Relaxed structures from a DFT study of Cl substituting for Ir at the metastable form of the coincidence interface of IrAl(110) with O-terminated α-quartz SiO2(0001)

They can include metastable forms and reference structures, such as a clean host or a free molecule. Learned potentials proposed many of the starting structures, and made any amorphous part.

A slab (Al63Ir63O72Si30), relaxed in r2SCAN with the first 38 atoms held:
228
Lattice="0 8.4671 0 -14.9678 0 0 0 0 36.99" pbc="T T F"
Si -12.256 1.557 15.006
Si -9.775 5.786 15.06
Si -14.774 5.717 15.226
Si -7.332 1.705 15.258
Si -2.222 1.683 15.301
Si -4.748 5.97 15.283
O -13.635 0.93 15.491
O -1.036 4.882 15.821
O -11.019 5.281 15.92
O -5.954 1.797 16.132
O -8.52 5.962 16.1
O -3.39 6.124 16.163
O -8.517 1.455 16.341
O -11.308 1.643 16.339
O -3.344 1.231 16.429
O -0.981 1.627 16.401
O -5.862 5.511 16.428
O -13.757 5.891 16.5
Al -14.227 0.885 17.113
Al -2.142 5.131 17.144
Al -4.931 0.855 17.307
Al -7.631 5.021 17.32
Al -10.831 0.613 17.726
Al -10.921 5.033 17.654
Al -1.972 0.691 17.846
Al -7.91 0.736 17.88
Al -13.835 4.81 17.919
Ir -12.252 2.88 18.032
Al -4.904 4.964 17.968
Ir -9.26 7.102 18.038
Ir -6.34 2.924 18.108
Ir -0.523 2.973 18.095
Ir -9.247 3.054 18.079
Ir -3.344 3.057 18.126
Ir -12.515 7.248 18.087
Ir -3.443 7.165 18.106
Ir -0.326 7.245 18.101
Ir -6.288 7.28 18.102
O -8.825 2.95 6.508
O -11.393 7.229 6.535
O -6.109 7.23 6.503
O -13.981 2.894 6.639
O -3.603 3.051 6.623
O -1.386 7.302 6.615
O -4.644 2.228 7.544
O -7.115 6.482 7.522
O -9.701 2.216 7.649
O -12.215 6.389 7.643
O -2.3 6.43 7.619
O -14.851 2.111 7.75
Si -8.729 3.463 8.038
Si -6.169 7.696 8.049
Si -11.306 7.661 8.091
Si -13.902 3.359 8.187
Si -3.753 3.426 8.188
Si -1.388 7.649 8.194
O -6.808 0.615 8.498
O -9.347 4.848 8.511
O -12.014 0.506 8.648
O -14.562 4.718 8.693
O -4.457 4.768 8.682
O -2.091 0.485 8.78
O -7.457 3.129 8.975
O -9.995 7.359 8.987
O -12.626 3.03 9.115
O -5.002 7.325 9.101
O -0.149 7.267 9.153
O -2.621 3.029 9.269
Si -6.963 1.738 9.638
Si -9.468 5.979 9.652
Si -12.073 1.657 9.773
Si -14.564 5.89 9.798
Si -4.51 5.943 9.779
Si -2.114 1.631 9.909
O -10.606 1.929 10.39
O -5.558 2.005 10.402
O -13.079 6.161 10.365
O -8.036 6.237 10.364
O -3.054 6.185 10.44
O -0.652 1.861 10.547
O -8.055 1.228 10.71
O -10.54 5.472 10.75
O -13.096 1.18 10.939
O -5.55 5.531 10.95
O -0.588 5.447 11.01
O -3.148 1.181 11.079
Si -9.486 1.392 11.428
Si -11.977 5.677 11.45
Si -7.044 5.705 11.53
Si -4.632 1.499 11.63
Si -2.056 5.718 11.626
Si -14.517 1.445 11.658
O -9.901 8.418 12.017
O -12.433 4.272 12.088
O -7.539 4.276 12.091
O -5.274 0.186 12.309
O -2.621 4.383 12.341
O -0.017 0.109 12.434
O -9.353 2.456 12.635
O -11.878 6.802 12.602
O -14.395 2.652 12.723
O -1.999 6.883 12.74
O -4.547 2.645 12.769
O -7.025 6.762 12.76
Si -10.858 7.892 13.214
Si -13.339 3.731 13.31
Si -8.476 3.652 13.253
Si -6.181 7.95 13.444
Si -3.587 3.737 13.456
Si -1.028 7.92 13.505
O -11.647 0.684 13.802
O -9.444 4.783 13.837
O -14.137 4.96 13.961
O -7.188 0.519 14.159
O -1.986 0.582 14.169
O -4.539 4.838 14.159
O -12.412 3.055 14.428
O -9.993 7.245 14.399
O -7.553 3.094 14.463
O -2.668 3.042 14.599
O -5.19 7.35 14.589
O -0.245 7.177 14.691
Ir -9.376 0.67 20.044
Al -13.834 2.767 19.98
Al -10.841 2.794 20.023
Ir -12.361 4.906 20.042
Al -10.867 7.023 19.955
Al -1.869 7.026 20.031
Ir -12.339 0.681 20.073
Ir -6.377 0.694 20.108
Ir -3.38 0.686 20.09
Ir -0.397 0.717 20.097
Al -7.861 2.806 20.063
Al -4.866 2.784 20.084
Al -1.893 2.816 20.121
Ir -9.378 4.924 20.065
Ir -6.379 4.921 20.089
Ir -3.366 4.94 20.134
Ir -0.375 4.913 20.077
Al -13.871 7.048 20.097
Al -7.86 7.017 20.051
Al -4.873 7.049 20.111
Al -13.838 0.694 22.143
Al -10.885 0.684 22.137
Al -7.882 0.688 22.139
Al -13.86 4.908 22.119
Al -10.855 4.915 22.109
Al -7.891 4.92 22.129
Al -4.877 4.925 22.149
Al -4.876 0.69 22.167
Al -1.877 0.694 22.157
Ir -12.36 2.796 22.173
Ir -9.374 2.784 22.17
Ir -6.375 2.802 22.203
Ir -3.385 2.802 22.218
Ir -0.37 2.794 22.207
Al -1.863 4.921 22.167
Ir -12.354 7.02 22.157
Ir -9.379 7.042 22.164
Ir -6.383 7.031 22.194
Ir -3.365 7.037 22.216
Ir -0.389 7.043 22.191
Ir -12.349 4.902 24.22
Ir -9.367 4.904 24.236
Ir -12.365 0.661 24.283
Ir -9.381 0.683 24.272
Ir -6.389 0.677 24.271
Ir -3.378 0.679 24.29
Ir -0.362 0.68 24.298
Al -13.831 2.786 24.335
Al -10.884 2.782 24.309
Al -7.884 2.792 24.279
Al -4.876 2.799 24.333
Al -1.87 2.793 24.31
Ir -6.382 4.918 24.262
Ir -3.374 4.915 24.282
Ir -0.372 4.904 24.276
Al -13.852 7.028 24.271
Al -10.866 7.034 24.269
Al -7.895 7.042 24.283
Al -4.883 7.037 24.288
Al -1.854 7.035 24.33
Al -10.839 4.891 26.331
Ir -12.371 6.964 26.314
Ir -9.396 7.039 26.34
Al -7.904 0.679 26.439
Al -4.935 0.704 26.392
Al -1.85 0.666 26.381
Ir -12.35 2.736 26.414
Ir -9.35 2.802 26.373
Ir -6.415 2.803 26.372
Ir -3.354 2.802 26.415
Ir -0.39 2.802 26.421
Al -13.834 4.876 26.382
Al -7.879 4.935 26.363
Al -4.89 4.915 26.362
Al -1.877 4.93 26.404
Ir -0.33 7.016 26.39
Ir -6.386 7.053 26.36
Ir -3.404 7.053 26.363
Al -10.904 0.666 26.473
Al -13.776 0.651 26.566
Ir -12.281 4.854 28.334
Ir -9.439 0.592 28.448
Ir -3.434 0.673 28.395
Ir -6.403 4.983 28.391
Ir -3.409 5.001 28.414
Ir -9.309 5.057 28.382
Ir -0.488 0.596 28.47
Ir -6.343 0.658 28.529
Al -4.93 2.89 28.547
Ir -0.351 5.059 28.469
Al -1.924 7.052 28.544
Al -10.938 7.004 28.562
Al -4.914 7.001 28.565
Al -7.862 7.104 28.634
Al -14.157 2.793 28.736
Ir -7.897 2.755 28.831
Ir -1.879 2.832 28.85
Al -10.488 2.893 28.773
Ir -13.486 7.322 28.769
Al -12.161 0.811 29.338
Ir -12.368 3.063 30.289
Al -7.868 4.559 30.344
Al -1.94 4.672 30.342
Al -13.616 5.371 30.321
Al -2.038 1.025 30.432
Al -4.84 0.671 30.479

A slab (Al63ClIr62O72Si30), relaxed in r2SCAN with the first 38 atoms held:
228
Lattice="0 8.4671 0 -14.9678 0 0 0 0 36.99" pbc="T T F"
Si -12.256 1.557 15.006
Si -9.775 5.786 15.06
Si -14.774 5.717 15.226
Si -7.332 1.705 15.258
Si -2.222 1.683 15.301
Si -4.748 5.97 15.283
O -13.635 0.93 15.491
O -1.036 4.882 15.821
O -11.019 5.281 15.92
O -5.954 1.797 16.132
O -8.52 5.962 16.1
O -3.39 6.124 16.163
O -8.517 1.455 16.341
O -11.308 1.643 16.339
O -3.344 1.231 16.429
O -0.981 1.627 16.401
O -5.862 5.511 16.428
O -13.757 5.891 16.5
Al -14.227 0.885 17.113
Al -2.142 5.131 17.144
Al -4.931 0.855 17.307
Al -7.631 5.021 17.32
Al -10.831 0.613 17.726
Al -10.921 5.033 17.654
Al -1.972 0.691 17.846
Al -7.91 0.736 17.88
Al -13.835 4.81 17.919
Ir -12.252 2.88 18.032
Al -4.904 4.964 17.968
Ir -9.26 7.102 18.038
Ir -6.34 2.924 18.108
Ir -0.523 2.973 18.095
Ir -9.247 3.054 18.079
Ir -3.344 3.057 18.126
Ir -12.515 7.248 18.087
Ir -3.443 7.165 18.106
Ir -0.326 7.245 18.101
Ir -6.288 7.28 18.102
O -8.827 2.95 6.512
O -11.398 7.226 6.541
O -6.112 7.234 6.506
O -13.985 2.896 6.645
O -3.608 3.053 6.627
O -1.389 7.306 6.62
O -4.648 2.231 7.55
O -7.117 6.486 7.527
O -2.303 6.433 7.623
O -9.702 2.218 7.655
O -12.219 6.388 7.65
O -14.856 2.112 7.753
Si -8.73 3.465 8.041
Si -11.31 7.661 8.096
Si -6.17 7.7 8.053
Si -13.907 3.36 8.193
Si -3.755 3.429 8.192
Si -1.391 7.651 8.2
O -6.809 0.619 8.502
O -9.347 4.853 8.511
O -12.018 0.508 8.65
O -14.567 4.718 8.7
O -4.456 4.772 8.686
O -2.094 0.487 8.787
O -7.458 3.133 8.979
O -10 7.36 8.992
O -12.631 3.03 9.121
O -5.003 7.33 9.104
O -0.153 7.268 9.159
O -2.623 3.032 9.272
Si -6.965 1.741 9.642
Si -9.471 5.979 9.654
Si -12.078 1.656 9.777
Si -14.569 5.891 9.805
Si -4.512 5.947 9.783
Si -2.116 1.634 9.913
O -10.611 1.928 10.395
O -5.561 2.009 10.407
O -13.084 6.164 10.371
O -8.042 6.239 10.371
O -3.058 6.191 10.446
O -0.654 1.867 10.551
O -8.058 1.23 10.712
O -10.545 5.467 10.749
O -13.099 1.176 10.943
O -0.593 5.447 11.016
O -5.554 5.533 10.951
O -3.15 1.186 11.084
Si -9.489 1.392 11.431
Si -11.981 5.675 11.452
Si -7.048 5.705 11.533
Si -4.635 1.498 11.634
Si -2.062 5.716 11.63
Si -14.521 1.442 11.661
O -9.902 8.416 12.018
O -12.438 4.268 12.088
O -7.541 4.273 12.091
O -5.278 0.181 12.305
O -2.631 4.377 12.335
O -0.028 0.103 12.428
O -9.356 2.455 12.638
O -11.876 6.797 12.606
O -14.396 2.644 12.731
O -4.553 2.637 12.78
O -7.029 6.758 12.766
O -2.004 6.873 12.753
Si -10.858 7.891 13.216
Si -13.341 3.728 13.312
Si -8.478 3.651 13.254
Si -6.183 7.949 13.445
Si -3.591 3.734 13.458
Si -1.032 7.917 13.508
O -11.649 0.682 13.802
O -9.444 4.784 13.837
O -14.139 4.957 13.962
O -7.188 0.519 14.159
O -1.988 0.58 14.17
O -4.541 4.837 14.16
O -12.41 3.056 14.429
O -9.993 7.246 14.401
O -7.554 3.095 14.465
O -2.666 3.043 14.598
O -5.19 7.35 14.589
O -0.241 7.178 14.692
Ir -9.373 0.67 20.041
Al -13.834 2.769 19.976
Al -10.835 2.795 20.02
Ir -12.357 4.907 20.043
Al -10.862 7.023 19.958
Al -1.871 7.024 20.029
Ir -12.335 0.678 20.076
Ir -6.38 0.694 20.111
Ir -3.387 0.686 20.083
Ir -0.395 0.718 20.093
Al -7.859 2.806 20.062
Al -4.869 2.785 20.083
Al -1.898 2.818 20.117
Ir -9.374 4.923 20.068
Ir -6.381 4.921 20.092
Ir -3.371 4.941 20.134
Ir -0.375 4.911 20.078
Al -13.869 7.046 20.098
Al -7.859 7.018 20.054
Al -4.877 7.049 20.112
Al -13.829 0.695 22.135
Al -10.867 0.685 22.135
Al -7.877 0.686 22.149
Al -1.888 0.693 22.133
Al -13.857 4.915 22.12
Al -10.847 4.921 22.114
Al -7.891 4.924 22.14
Al -4.888 0.689 22.17
Ir -12.353 2.808 22.164
Ir -9.366 2.78 22.166
Ir -6.378 2.805 22.208
Ir -3.392 2.802 22.211
Ir -0.371 2.795 22.201
Al -4.885 4.926 22.153
Al -1.868 4.924 22.165
Ir -12.346 7.017 22.166
Ir -9.374 7.048 22.166
Ir -6.385 7.03 22.203
Ir -3.372 7.037 22.21
Ir -0.388 7.043 22.188
Ir -12.348 4.91 24.247
Ir -9.371 4.92 24.234
Ir -12.34 0.68 24.262
Ir -9.364 0.681 24.282
Ir -6.394 0.676 24.295
Ir -3.381 0.679 24.266
Ir -0.371 0.676 24.266
Al -13.839 2.796 24.305
Al -10.852 2.793 24.281
Al -7.872 2.798 24.291
Al -4.898 2.8 24.34
Al -1.882 2.8 24.29
Ir -6.391 4.927 24.284
Ir -3.389 4.911 24.271
Ir -0.37 4.914 24.277
Al -13.84 7.034 24.266
Al -10.844 7.042 24.287
Al -7.9 7.043 24.309
Al -4.892 7.037 24.299
Al -1.865 7.029 24.314
Al -1.868 0.669 26.328
Ir -9.338 2.825 26.333
Ir -3.398 7.033 26.345
Ir -12.343 7.054 26.333
Al -13.836 0.701 26.38
Al -4.882 0.702 26.383
Ir -12.324 2.789 26.35
Ir -6.406 2.81 26.399
Ir -3.371 2.793 26.39
Ir -0.409 2.806 26.389
Al -13.792 4.906 26.386
Al -10.851 4.923 26.373
Al -7.895 4.937 26.414
Al -4.907 4.917 26.4
Al -1.902 4.926 26.366
Ir -0.315 7.025 26.406
Ir -9.368 7.093 26.405
Ir -6.402 7.068 26.394
Al -10.761 0.711 26.534
Al -7.912 0.734 26.586
Ir -3.303 0.557 28.398
Ir -0.436 0.648 28.412
Ir -12.391 0.801 28.409
Ir -6.446 4.936 28.446
Ir -0.383 4.915 28.395
Ir -9.397 5.014 28.428
Ir -3.368 5.018 28.42
Ir -6.11 0.716 28.514
Al -13.943 2.773 28.547
Ir -12.347 4.732 28.452
Al -1.836 7.011 28.532
Al -10.695 2.699 28.616
Al -4.823 2.912 28.578
Al -4.934 6.949 28.585
Al -11.041 6.991 28.561
Al -7.918 7.095 28.601
Ir -1.957 2.785 28.825
Ir -13.712 7.015 28.779
Ir -8.189 2.4 28.867
Cl -8.658 0.308 30.118
Al -7.935 4.293 30.264
Al -13.904 0.318 30.375
Al -1.907 4.582 30.376
Al -13.824 5.249 30.378
Al -4.626 0.659 30.491
Al -1.907 1.042 30.484

A slab (Al63Ir63O72Si30), relaxed in r2SCAN with the first 38 atoms held:
228
Lattice="0 8.4671 0 -14.9678 0 0 0 0 36.99" pbc="T T F"
Si -12.256 1.557 15.006
Si -9.775 5.786 15.06
Si -14.774 5.717 15.226
Si -7.332 1.705 15.258
Si -2.222 1.683 15.301
Si -4.748 5.97 15.283
O -13.635 0.93 15.491
O -1.036 4.882 15.821
O -11.019 5.281 15.92
O -5.954 1.797 16.132
O -8.52 5.962 16.1
O -3.39 6.124 16.163
O -8.517 1.455 16.341
O -11.308 1.643 16.339
O -3.344 1.231 16.429
O -0.981 1.627 16.401
O -5.862 5.511 16.428
O -13.757 5.891 16.5
Al -14.227 0.885 17.113
Al -2.142 5.131 17.144
Al -4.931 0.855 17.307
Al -7.631 5.021 17.32
Al -10.831 0.613 17.726
Al -10.921 5.033 17.654
Al -1.972 0.691 17.846
Al -7.91 0.736 17.88
Al -13.835 4.81 17.919
Ir -12.252 2.88 18.032
Al -4.904 4.964 17.968
Ir -9.26 7.102 18.038
Ir -6.34 2.924 18.108
Ir -0.523 2.973 18.095
Ir -9.247 3.054 18.079
Ir -3.344 3.057 18.126
Ir -12.515 7.248 18.087
Ir -3.443 7.165 18.106
Ir -0.326 7.245 18.101
Ir -6.288 7.28 18.102
O -8.826 2.951 6.509
O -11.393 7.229 6.537
O -6.109 7.23 6.503
O -13.981 2.894 6.64
O -3.602 3.052 6.624
O -1.386 7.302 6.616
O -4.643 2.228 7.544
O -7.115 6.483 7.523
O -9.701 2.216 7.65
O -12.214 6.389 7.644
O -2.3 6.431 7.62
O -14.851 2.111 7.751
Si -8.73 3.464 8.039
Si -6.168 7.697 8.05
Si -11.306 7.662 8.092
Si -13.902 3.36 8.188
Si -3.753 3.427 8.189
Si -1.388 7.649 8.195
O -6.806 0.616 8.498
O -9.348 4.849 8.512
O -12.014 0.507 8.648
O -14.561 4.719 8.693
O -4.458 4.768 8.683
O -2.091 0.486 8.781
O -7.457 3.129 8.976
O -9.995 7.359 8.988
O -12.626 3.031 9.115
O -5.002 7.326 9.102
O -0.15 7.267 9.154
O -2.622 3.03 9.271
Si -6.963 1.738 9.639
Si -9.468 5.979 9.652
Si -12.074 1.657 9.774
Si -14.564 5.891 9.799
Si -4.51 5.943 9.78
Si -2.114 1.631 9.909
O -10.606 1.929 10.391
O -5.559 2.006 10.403
O -13.079 6.162 10.366
O -8.036 6.237 10.365
O -3.054 6.184 10.44
O -0.653 1.861 10.549
O -8.056 1.226 10.709
O -10.54 5.472 10.751
O -13.096 1.181 10.94
O -0.588 5.446 11.011
O -5.55 5.532 10.951
O -3.149 1.18 11.079
Si -9.486 1.392 11.428
Si -11.977 5.677 11.451
Si -7.045 5.706 11.531
Si -4.632 1.499 11.63
Si -2.056 5.718 11.626
Si -14.517 1.445 11.659
O -9.901 8.417 12.017
O -12.433 4.271 12.089
O -7.539 4.276 12.091
O -5.274 0.186 12.31
O -2.62 4.383 12.342
O -0.016 0.109 12.435
O -9.352 2.456 12.634
O -11.878 6.802 12.603
O -14.396 2.652 12.724
O -1.999 6.884 12.739
O -4.547 2.645 12.769
O -7.026 6.762 12.761
Si -10.858 7.892 13.214
Si -13.339 3.731 13.31
Si -8.476 3.652 13.253
Si -6.182 7.95 13.445
Si -3.587 3.738 13.456
Si -1.028 7.921 13.506
O -11.647 0.684 13.802
O -9.444 4.783 13.838
O -14.136 4.961 13.962
O -7.189 0.518 14.16
O -1.986 0.582 14.169
O -4.54 4.838 14.159
O -12.412 3.055 14.429
O -9.993 7.245 14.399
O -7.553 3.094 14.463
O -2.668 3.043 14.599
O -5.19 7.35 14.589
O -0.245 7.177 14.692
Ir -9.374 0.67 20.042
Al -13.835 2.768 19.977
Al -10.838 2.796 20.019
Ir -12.36 4.907 20.047
Al -10.864 7.021 19.957
Al -1.869 7.024 20.031
Ir -12.339 0.678 20.077
Ir -6.375 0.694 20.106
Ir -3.381 0.686 20.087
Ir -0.397 0.717 20.099
Al -7.858 2.808 20.06
Al -4.866 2.785 20.082
Al -1.895 2.818 20.119
Ir -9.376 4.924 20.067
Ir -6.379 4.921 20.09
Ir -3.366 4.941 20.134
Ir -0.374 4.912 20.083
Al -13.871 7.046 20.099
Al -7.858 7.016 20.051
Al -4.873 7.049 20.11
Al -13.84 0.695 22.138
Al -10.875 0.684 22.125
Al -7.872 0.686 22.133
Al -1.886 0.693 22.147
Al -13.859 4.914 22.127
Al -10.851 4.921 22.114
Al -7.889 4.923 22.133
Al -4.879 4.925 22.149
Al -4.878 0.689 22.163
Ir -12.358 2.806 22.169
Ir -9.369 2.785 22.164
Ir -6.374 2.803 22.203
Ir -3.387 2.802 22.215
Ir -0.372 2.795 22.21
Al -1.864 4.924 22.169
Ir -12.352 7.018 22.172
Ir -9.375 7.044 22.164
Ir -6.381 7.03 22.196
Ir -3.367 7.037 22.213
Ir -0.387 7.044 22.199
Ir -9.369 4.911 24.237
Ir -12.35 0.681 24.264
Ir -9.365 0.683 24.26
Ir -6.385 0.674 24.277
Ir -3.384 0.678 24.281
Ir -0.369 0.679 24.292
Al -13.845 2.797 24.32
Al -10.856 2.795 24.283
Al -7.873 2.798 24.281
Al -4.887 2.798 24.329
Al -1.88 2.798 24.302
Ir -12.352 4.908 24.253
Ir -6.383 4.918 24.271
Ir -3.379 4.914 24.278
Ir -0.371 4.916 24.293
Al -13.844 7.034 24.287
Al -10.859 7.036 24.276
Al -7.89 7.037 24.289
Al -4.883 7.035 24.29
Al -1.861 7.035 24.327
Ir -9.388 7.024 26.344
Al -13.819 0.694 26.426
Al -10.821 0.695 26.404
Al -7.893 0.682 26.441
Al -4.928 0.696 26.412
Al -1.881 0.677 26.367
Ir -12.324 2.796 26.364
Ir -9.337 2.828 26.352
Ir -6.412 2.803 26.389
Ir -3.379 2.79 26.397
Ir -0.411 2.808 26.414
Al -13.802 4.913 26.401
Al -10.857 4.915 26.372
Al -7.886 4.935 26.394
Al -4.893 4.914 26.377
Al -1.904 4.929 26.388
Ir -12.341 7.043 26.355
Ir -6.381 7.046 26.37
Ir -3.398 7.047 26.357
Ir -0.326 7.036 26.429
Ir -9.384 0.572 28.441
Ir -3.398 0.612 28.427
Ir -0.375 4.943 28.423
Ir -9.379 5.034 28.421
Ir -6.413 4.959 28.415
Ir -3.397 5.015 28.425
Ir -6.34 0.654 28.541
Ir -0.429 0.661 28.454
Ir -12.313 0.842 28.471
Ir -12.316 4.766 28.457
Al -1.874 7.034 28.539
Al -13.914 2.797 28.554
Al -4.893 2.875 28.557
Al -4.923 6.986 28.577
Al -7.868 7.067 28.627
Al -10.634 2.804 28.717
Al -10.996 7.033 28.661
Ir -7.962 2.748 28.822
Ir -1.955 2.813 28.82
Ir -13.69 7.047 28.796
Al -13.864 0.345 30.396
Al -7.903 4.546 30.354
Al -1.93 4.603 30.377
Al -13.788 5.278 30.384
Al -4.814 0.661 30.485
Al -2 1.087 30.488

A slab (Al63ClIr62O72Si30), relaxed in r2SCAN with the first 38 atoms held:
228
Lattice="0 8.4671 0 -14.9678 0 0 0 0 36.99" pbc="T T F"
Si -12.256 1.557 15.006
Si -9.775 5.786 15.06
Si -14.774 5.717 15.226
Si -7.332 1.705 15.258
Si -2.222 1.683 15.301
Si -4.748 5.97 15.283
O -13.635 0.93 15.491
O -1.036 4.882 15.821
O -11.019 5.281 15.92
O -5.954 1.797 16.132
O -8.52 5.962 16.1
O -3.39 6.124 16.163
O -8.517 1.455 16.341
O -11.308 1.643 16.339
O -3.344 1.231 16.429
O -0.981 1.627 16.401
O -5.862 5.511 16.428
O -13.757 5.891 16.5
Al -14.227 0.885 17.113
Al -2.142 5.131 17.144
Al -4.931 0.855 17.307
Al -7.631 5.021 17.32
Al -10.831 0.613 17.726
Al -10.921 5.033 17.654
Al -1.972 0.691 17.846
Al -7.91 0.736 17.88
Al -13.835 4.81 17.919
Ir -12.252 2.88 18.032
Al -4.904 4.964 17.968
Ir -9.26 7.102 18.038
Ir -6.34 2.924 18.108
Ir -0.523 2.973 18.095
Ir -9.247 3.054 18.079
Ir -3.344 3.057 18.126
Ir -12.515 7.248 18.087
Ir -3.443 7.165 18.106
Ir -0.326 7.245 18.101
Ir -6.288 7.28 18.102
O -8.825 2.95 6.511
O -11.392 7.23 6.538
O -6.109 7.23 6.506
O -13.981 2.893 6.642
O -3.604 3.05 6.627
O -1.386 7.301 6.617
O -4.644 2.227 7.548
O -7.115 6.481 7.524
O -12.214 6.389 7.645
O -2.299 6.43 7.622
O -9.701 2.216 7.651
O -14.851 2.11 7.753
Si -8.729 3.463 8.041
Si -11.305 7.662 8.094
Si -6.169 7.695 8.052
Si -13.901 3.359 8.189
Si -3.753 3.425 8.191
Si -1.387 7.648 8.197
O -6.808 0.614 8.501
O -9.348 4.848 8.515
O -12.013 0.506 8.652
O -14.56 4.719 8.694
O -4.457 4.767 8.685
O -2.091 0.485 8.783
O -7.457 3.128 8.978
O -9.994 7.359 8.989
O -12.625 3.031 9.117
O -5.002 7.325 9.104
O -0.149 7.267 9.156
O -2.621 3.029 9.272
Si -6.963 1.737 9.641
Si -9.467 5.979 9.654
Si -12.072 1.657 9.776
Si -14.563 5.89 9.8
Si -4.51 5.942 9.782
Si -2.113 1.63 9.911
O -10.605 1.93 10.392
O -5.557 2.005 10.403
O -13.079 6.162 10.367
O -8.035 6.237 10.366
O -3.054 6.184 10.441
O -0.651 1.86 10.55
O -8.054 1.227 10.714
O -10.539 5.473 10.754
O -13.094 1.182 10.943
O -0.587 5.446 11.012
O -5.549 5.53 10.953
O -3.147 1.18 11.081
Si -9.485 1.392 11.431
Si -11.977 5.677 11.452
Si -7.044 5.705 11.533
Si -4.631 1.499 11.631
Si -2.055 5.718 11.627
Si -14.516 1.445 11.661
O -9.902 8.417 12.017
O -12.432 4.271 12.089
O -7.54 4.275 12.092
O -5.274 0.185 12.31
O -2.619 4.383 12.343
O -0.015 0.109 12.437
O -9.353 2.455 12.638
O -11.879 6.801 12.604
O -14.396 2.653 12.725
O -1.998 6.884 12.74
O -4.547 2.645 12.77
O -7.026 6.761 12.763
Si -10.858 7.892 13.215
Si -13.339 3.731 13.311
Si -8.476 3.652 13.255
Si -6.182 7.95 13.445
Si -3.587 3.737 13.457
Si -1.028 7.921 13.506
O -11.646 0.684 13.802
O -9.444 4.783 13.837
O -14.136 4.961 13.961
O -7.189 0.519 14.159
O -1.986 0.582 14.169
O -4.54 4.839 14.159
O -12.412 3.055 14.429
O -9.993 7.245 14.4
O -7.553 3.095 14.465
O -2.668 3.043 14.6
O -5.19 7.351 14.59
O -0.245 7.177 14.693
Ir -9.371 0.669 20.047
Al -13.836 2.769 19.974
Al -10.834 2.797 20.019
Ir -12.357 4.907 20.045
Al -10.862 7.021 19.96
Al -1.872 7.024 20.029
Ir -12.336 0.679 20.073
Ir -6.377 0.694 20.11
Ir -3.387 0.686 20.085
Ir -0.4 0.718 20.087
Al -7.857 2.807 20.062
Al -4.869 2.785 20.082
Al -1.899 2.818 20.114
Ir -9.374 4.924 20.075
Ir -6.38 4.921 20.095
Ir -3.371 4.94 20.135
Ir -0.376 4.913 20.073
Al -13.871 7.046 20.097
Al -7.858 7.015 20.057
Al -4.877 7.048 20.111
Al -13.844 0.694 22.127
Al -10.875 0.682 22.124
Al -7.865 0.682 22.143
Al -1.891 0.691 22.137
Al -13.864 4.915 22.119
Al -10.851 4.922 22.122
Al -7.885 4.923 22.146
Al -4.878 0.686 22.173
Ir -12.355 2.807 22.162
Ir -9.366 2.784 22.172
Ir -6.373 2.802 22.208
Ir -3.39 2.802 22.214
Ir -0.376 2.796 22.188
Al -4.88 4.924 22.158
Al -1.868 4.925 22.164
Ir -12.352 7.017 22.169
Ir -9.375 7.041 22.177
Ir -6.378 7.028 22.206
Ir -3.372 7.034 22.215
Ir -0.392 7.044 22.182
Ir -12.355 0.678 24.252
Ir -9.367 0.675 24.261
Ir -6.374 0.668 24.295
Ir -3.38 0.679 24.291
Ir -0.384 0.683 24.257
Al -13.848 2.797 24.286
Al -10.856 2.795 24.28
Al -7.864 2.795 24.28
Al -4.89 2.792 24.333
Al -1.881 2.794 24.291
Ir -12.361 4.909 24.255
Ir -9.368 4.914 24.261
Ir -6.371 4.917 24.29
Ir -3.378 4.907 24.297
Ir -0.38 4.908 24.267
Al -13.857 7.031 24.271
Al -10.876 7.033 24.296
Al -7.879 7.034 24.301
Al -4.871 7.034 24.314
Al -1.866 7.033 24.312
Ir -12.336 2.779 26.344
Al -13.885 0.69 26.371
Al -10.825 0.685 26.396
Al -7.892 0.674 26.427
Al -1.858 0.676 26.415
Ir -9.331 2.798 26.356
Ir -6.405 2.785 26.394
Ir -3.376 2.762 26.393
Ir -0.406 2.799 26.355
Al -13.859 4.912 26.402
Al -10.877 4.916 26.371
Al -7.865 4.927 26.398
Al -4.849 4.908 26.417
Al -1.891 4.921 26.405
Ir -9.386 7.04 26.368
Ir -6.363 7.045 26.39
Ir -0.37 7.032 26.37
Ir -12.397 7.052 26.372
Ir -3.362 7.059 26.386
Al -4.878 0.684 26.467
Ir -12.352 0.748 28.397
Ir -12.375 4.791 28.412
Ir -0.389 4.838 28.434
Ir -3.337 4.915 28.422
Ir -9.359 5.01 28.4
Ir -6.387 4.966 28.42
Ir -9.426 0.587 28.54
Ir -6.392 0.627 28.518
Ir -3.337 0.673 28.525
Ir -0.332 0.739 28.454
Al -13.874 2.794 28.549
Al -10.718 2.853 28.558
Al -4.935 2.866 28.552
Al -11.014 6.947 28.575
Al -4.841 6.964 28.564
Al -7.875 7.053 28.636
Al -1.862 2.788 28.694
Al -1.734 7.026 28.658
Ir -7.909 2.768 28.824
Ir -13.83 6.986 28.905
Al -13.757 0.326 30.433
Al -4.87 0.662 30.363
Al -7.893 4.571 30.352
Al -13.837 5.132 30.423
Al -10.939 0.682 30.473
Cl -13.813 4.581 32.457
